Relaxed structures from a DFT study of these cases:
- solid Sr(thd)2(thf)4; molecular crystal, 2 formula units per primitive cell
- gaseous Sr(thd)2(thf)4; 2 formula units per primitive cell

They can include metastable forms, forms that only their symmetry keeps from distorting, and reference structures, such as a clean host or a free molecule. Many lattices were held, and may come from another functional.

The crystal (SrC38H70O8), relaxed in rev-vdW-DF2 with the lattice free:
{"group": "C2/c", "cell": {"a": 24.858, "b": 9.492, "c": 19.591, "beta": 120.4}, "sites": [["C", "8f", 0.0147, 0.3314, 0.9488], ["C", "8f", 0.0222, 0.2273, 0.6195], ["C", "8f", 0.0489, 0.4244, 0.9186], ["C", "8f", 0.0599, 0.3205, 0.8676], ["C", "8f", 0.0658, 0.2143, 0.1658], ["C", "8f", 0.0899, 0.305, 0.2877], ["C", "8f", 0.1085, 0.3428, 0.1803], ["C", "8f", 0.111, 0.419, 0.2516], ["C", "8f", 0.1148, 0.0069, 0.5597], ["C", "8f", 0.1271, 0.2497, 0.5183], ["C", "8f", 0.129, 0.0408, 0.4434], ["C", "8f", 0.1489, 0.0957, 0.5276], ["C", "8f", 0.165, 0.0539, 0.8527], ["C", "8f", 0.1751, 0.0075, 0.927], ["C", "8f", 0.2047, 0.2278, 0.7921], ["C", "8f", 0.2192, 0.3686, 0.0749], ["C", "8f", 0.2192, 0.0893, 0.5867], ["C", "8f", 0.2222, 0.0976, 0.8456], ["C", "8f", 0.2362, 0.0265, 0.3062], ["H", "8f", 0.0158, 0.3915, 0.5363], ["H", "8f", 0.0165, 0.1174, 0.5986], ["H", "8f", 0.0191, 0.4879, 0.382], ["H", "8f", 0.0248, 0.2082, 0.1059], ["H", "8f", 0.0489, 0.2742, 0.0024], ["H", "8f", 0.0641, 0.0086, 0.5182], ["H", "8f", 0.0667, 0.368, 0.8213], ["H", "8f", 0.0679, 0.3433, 0.3208], ["H", "8f", 0.0723, 0.252, 0.6544], ["H", "8f", 0.0767, 0.2572, 0.476], ["H", "8f", 0.0782, 0.4915, 0.7315], ["H", "8f", 0.0904, 0.412, 0.1281], ["H", "8f", 0.0921, 0.1146, 0.1791], ["H", "8f", 0.0925, 0.4689, 0.9667], ["H", "8f", 0.0994, 0.2491, 0.9042], ["H", "8f", 0.1243, 0.0485, 0.6173], ["H", "8f", 0.1286, 0.2327, 0.3259], ["H", "8f", 0.1309, 0.1036, 0.0684], ["H", "8f", 0.1371, 0.2935, 0.5758], ["H", "8f", 0.1516, 0.3152, 0.4959], ["H", "8f", 0.1553, 0.3076, 0.1946], ["H", "8f", 0.1578, 0.4593, 0.2936], ["H", "8f", 0.1649, 0.2051, 0.7329], ["H", "8f", 0.1816, 0.3334, 0.0853], ["H", "8f", 0.1915, 0.3163, 0.817], ["H", "8f", 0.1953, 0.0497, 0.2478], ["H", "8f", 0.2016, 0.4615, 0.0359], ["H", "8f", 0.2229, 0.0074, 0.9759], ["H", "8f", 0.2242, 0.4988, 0.7021], ["H", "8f", 0.2275, 0.2837, 0.0428], ["H", "8f", 0.2286, 0.1273, 0.645], ["H", "8f", 0.2369, 0.0195, 0.0947], ["H", "8f", 0.2445, 0.2616, 0.786], ["H", "8f", 0.2459, 0.156, 0.5682], ["H", "8f", 0.2481, 0.1223, 0.3429], ["O", "8f", 0.0023, 0.2407, 0.8274], ["O", "8f", 0.0425, 0.229, 0.2198], ["O", "8f", 0.0707, 0.0444, 0.3939], ["O", "8f", 0.1122, 0.058, 0.7891], ["Sr", "4e", 0, 0.0088, 0.75]]}

A free molecule (38 C, 70 H, 8 O and 1 Sr atoms), relaxed in rev-vdW-DF2:
117
pbc="F F F"
H 2.095 -3.642 2.79
H -2.095 3.642 -2.79
H -0.471 -5.273 0.876
H -1.827 -4.112 0.889
H -1.901 -5.593 1.894
H 1.011 -5.529 2.919
H -0.423 -5.801 3.934
H 0.734 -4.522 4.369
H -2.287 -2.709 2.992
H -1.241 -2.893 4.428
H -2.345 -4.214 3.96
H 5.564 -3.138 2.915
H 4.239 -4.125 2.256
H 3.996 -3.176 3.749
H 4.497 -1.135 -0.047
H 4.583 -2.918 0.024
H 5.883 -1.938 0.753
H 5.471 -0.613 2.86
H 4.071 0.209 2.101
H 3.873 -0.644 3.657
H -1.924 3.445 -4.954
H -0.453 3.801 -5.887
H -0.707 4.583 -4.309
H 1.964 1.973 -3.711
H 1.603 3.72 -3.622
H 1.783 2.932 -5.212
H -1.418 0.962 -5.085
H 0.174 0.341 -4.57
H 0.031 1.326 -6.06
H -4.688 5.139 -0.962
H -4.265 4.064 -2.315
H -3.082 5.26 -1.715
H -2.419 3.562 1.58
H -3.601 4.88 1.305
H -1.985 4.955 0.552
H -4.175 1.872 0.766
H -4.945 2.092 -0.831
H -5.322 3.22 0.498
H -3.342 -0.447 0.419
H -3.22 -2.237 0.366
H -1.644 -1.271 -3.053
H -2.558 0.179 -2.51
H 2.729 -0.954 -1.786
H 1.876 -0.831 -3.361
H -0.387 -3.364 -1.473
H 1.172 -3.341 -0.578
H 1.595 1.264 3.081
H 0.971 -0.384 3.433
H -2.036 -0.25 2.709
H -2.275 1.525 2.83
H 0.436 3.371 1.444
H 0.415 3.547 -0.345
H 2.65 1.651 -1.342
H 3.619 1.543 0.166
H -5.224 -2.113 -0.978
H -4.98 -0.373 -1.259
H -4.37 -1.225 -3.446
H -3.638 -2.699 -2.749
H 3.036 -2.882 -3.898
H 3.434 -3.155 -2.186
H 1.713 -4.839 -2.474
H 0.788 -3.805 -3.602
H 0.111 2.242 4.8
H 0.644 0.742 5.613
H -1.361 -0.448 4.947
H -2.051 1.17 5.209
H 2.739 4.263 1.551
H 2.013 5.322 0.307
H 2.908 3.977 -1.502
H 4.24 3.825 -0.333
O -0.451 -2.007 1.433
O 2.157 -0.961 0.841
O 0.122 1.256 -2.166
O -1.828 1.712 -0.108
C 1.644 -2.859 2.19
C -1.644 2.859 -2.19
C 0.234 -2.877 2.058
C 2.518 -1.908 1.608
C -0.547 2.164 -2.754
C -2.205 2.622 -0.912
O -2.087 -1.252 -1.047
O 0.785 -1.72 -1.856
O -0.335 0.938 2.455
O 1.637 2.034 0.447
C -1.237 -4.8 1.513
C 0.24 -5.023 3.521
C -1.683 -3.425 3.568
C 4.474 -3.173 2.757
C 4.796 -1.989 0.579
C 4.384 -0.673 2.68
C -0.844 3.643 -4.868
C 1.406 2.792 -4.185
C -0.342 1.197 -5.031
C -3.869 4.552 -1.411
C -2.806 4.276 0.838
C -4.519 2.621 0.038
C -3.299 -1.326 -0.247
C -2.459 -0.919 -2.404
C 2.068 -1.482 -2.495
C 0.684 -3.131 -1.55
C 0.717 0.693 3.417
C -1.612 0.689 3.103
C 1.057 3.356 0.537
C 2.843 2.119 -0.361
C -4.476 -1.352 -1.24
C -3.797 -1.619 -2.594
C 2.627 -2.866 -2.878
C 1.421 -3.803 -2.699
C 0.11 1.141 4.738
C -1.324 0.6 4.613
C 2.266 4.281 0.555
C 3.173 3.617 -0.495
C -0.584 -4.039 2.684
C 4.038 -1.967 1.918
C -0.1 2.478 -4.208
C -3.354 3.528 -0.393
Sr 0 0 0

A free molecule (38 C, 70 H, 8 O and 1 Sr atoms), relaxed in rev-vdW-DF2:
117
pbc="F F F"
H 3.68 -2.503 -2.323
H -4.02 2.171 2.163
H 5.047 0.703 -2.554
H 3.695 1.821 -2.89
H 4.835 1.379 -4.192
H 5.087 -1.596 -3.66
H 4.726 -0.897 -5.253
H 3.675 -2.172 -4.591
H 1.71 1.056 -4.285
H 1.717 -0.563 -5.042
H 2.854 0.687 -5.613
H 3.192 -4.84 1.712
H 2.28 -3.311 1.901
H 4.02 -3.276 1.511
H 1.212 -4.746 -1.458
H 0.606 -4.237 0.143
H 1.616 -5.708 -0.01
H 4.103 -5.481 -0.513
H 3.668 -4.613 -2
H 4.819 -3.885 -0.844
H -1.437 3.924 3.774
H -0.099 2.764 3.992
H -1.109 3.236 5.389
H -3.845 3.159 4.058
H -3.459 2.377 5.606
H -4.22 1.43 4.306
H -0.61 0.289 4.448
H -2.304 -0.251 4.611
H -1.581 0.795 5.862
H -5.343 3.428 0.893
H -5.939 1.759 1.118
H -6.496 2.727 -0.266
H -4.133 0.288 -1.846
H -5.803 0.935 -1.893
H -5.27 -0.068 -0.517
H -3.27 2.704 -2.173
H -3.779 3.981 -1.039
H -4.963 3.289 -2.18
H 1.59 3.993 -1.957
H 2.339 2.531 -1.237
H -1.195 3.36 0.483
H -0.665 4.631 -0.678
H 1.206 1.092 3.05
H 2.739 2.046 3.095
H 4.157 1.638 0.62
H 3.463 0.126 -0.056
H -0.739 -2.968 -1.697
H 0.33 -2.264 -2.953
H -0.51 0.06 -3.81
H -1.988 0.641 -2.96
H -2.982 -1.899 -0.406
H -3.277 -1.006 1.124
H -0.629 -1.505 2.776
H -0.129 -3.01 1.939
H 2.837 3.76 0.778
H 2.413 5.226 -0.136
H 0.52 5.367 1.335
H 0.762 3.682 1.866
H 3.457 -0.097 4.115
H 2.467 -1.016 2.941
H 4.535 -1.06 1.72
H 5.084 0.476 2.428
H -2.535 -3.255 -3.294
H -1.236 -3.183 -4.5
H -2.114 -1.068 -5.208
H -3.321 -1.148 -3.906
H -2.834 -4.043 0.827
H -4.189 -3.24 1.674
H -2.72 -2.399 3.421
H -1.985 -3.994 3.135
O 1.813 0.211 -1.943
O 1.546 -1.776 0.106
O -0.873 1.122 2.08
O -2.23 1.173 -0.439
C 2.956 -1.878 -1.813
C -3.127 1.796 1.677
C 2.653 -0.628 -2.404
C 2.383 -2.393 -0.624
C -2.001 1.55 2.495
C -3.184 1.615 0.272
O 0.367 2.818 -0.751
O 2.245 1.114 1.283
O -1.084 -0.987 -2.102
O -1.344 -1.767 0.829
C 4.298 1.002 -3.306
C 4.269 -1.282 -4.327
C 2.354 0.278 -4.72
C 3.074 -3.813 1.331
C 1.463 -4.683 -0.386
C 3.897 -4.482 -0.931
C -1.122 3.013 4.309
C -3.485 2.223 4.515
C -1.614 0.593 4.779
C -5.623 2.501 0.368
C -4.948 0.704 -1.237
C -4.098 3.052 -1.539
C 1.668 3.376 -1.041
C -0.325 3.831 0.011
C 2.255 1.116 2.727
C 3.579 0.724 0.855
C -0.707 -2.298 -2.567
C -1.436 -0.249 -3.291
C -2.776 -1.885 0.674
C -0.97 -2.324 2.12
C 2.048 4.239 0.181
C 0.73 4.344 0.989
C 3.081 -0.113 3.081
C 4.207 -0.058 2.03
C -1.716 -2.631 -3.679
C -2.248 -1.243 -4.131
C -3.12 -3.162 1.425
C -2.223 -3.029 2.666
C 3.4 -0.189 -3.693
C 2.734 -3.837 -0.168
C -2.085 1.845 4.018
C -4.478 1.975 -0.505
Sr 0.085 0.265 -0.102
